BaZrP2 (P4/nmm)

BaZrP2 was built from BaTiN2 (P4/nmm; itself a constructed crystal) by replacing N by P, then replacing Ti by Zr.

How was it computed?
PBEsol: plane-wave DFT (Quantum ESPRESSO), gave the structure
PET-OMat-S: machine-learned potential, relaxed for itself
r2SCAN: meta-GGA DFT (VASP), relaxed for itself

Computing times, on virtual CPUs of a shared Intel Xeon server
Method | k-points | One run
PBEsol (Quantum ESPRESSO) | 8×8×5 | 89 s on 8 CPUs
r2SCAN (VASP) | 8×8×5 | not given
HSE06 (VASP) | 8×8×4 | not given
PET-OMat-S | n/a | under 1 s on 1 CPU
One run is the wall time to compute the 8-atom cell from scratch, at fixed geometry with those k-points, plus any analysis of its bands, orbitals and charges, which differs between methods. HSE06 (VASP) takes its exact exchange from every second k-point along each axis.

The formation energy's elemental references include orthorhombic P. The density of states is a broadened average over interpolated bands, and can be 20% or more from the value at the Fermi level itself.

Where are the atoms?
The crystal is tetragonal (P4/nmm). Its primitive cell in extended XYZ format, in Å:
8
Lattice="4.8721 0 0 0 4.8721 0 0 0 9.3214" pbc="T T T"
P 0 0 0
P 2.436 2.436 0
P 2.436 0 6.144
P 0 2.436 3.177
Zr 2.436 0 8.547
Zr 0 2.436 0.775
Ba 2.436 0 2.998
Ba 0 2.436 6.323

What does the calculation predict?
Property | Method and value
Formation energy (eV/atom) | PBEsol gives −1.138, PET-OMat-S gives −1.138, r2SCAN gives −1.348
Volume per atom (Å³) | PBEsol gives 27.66, PET-OMat-S gives 28.99, r2SCAN gives 28.78
Density of states at E_F (states/eV per atom) | PBEsol gives 0.09, r2SCAN gives 0.08

It has no band gap in PBEsol, and the states at the Fermi level are mainly P p. It has none in HSE06 either.

What is known of its stability?
At 0 K, PET-OMat-S finds it unstable against strain.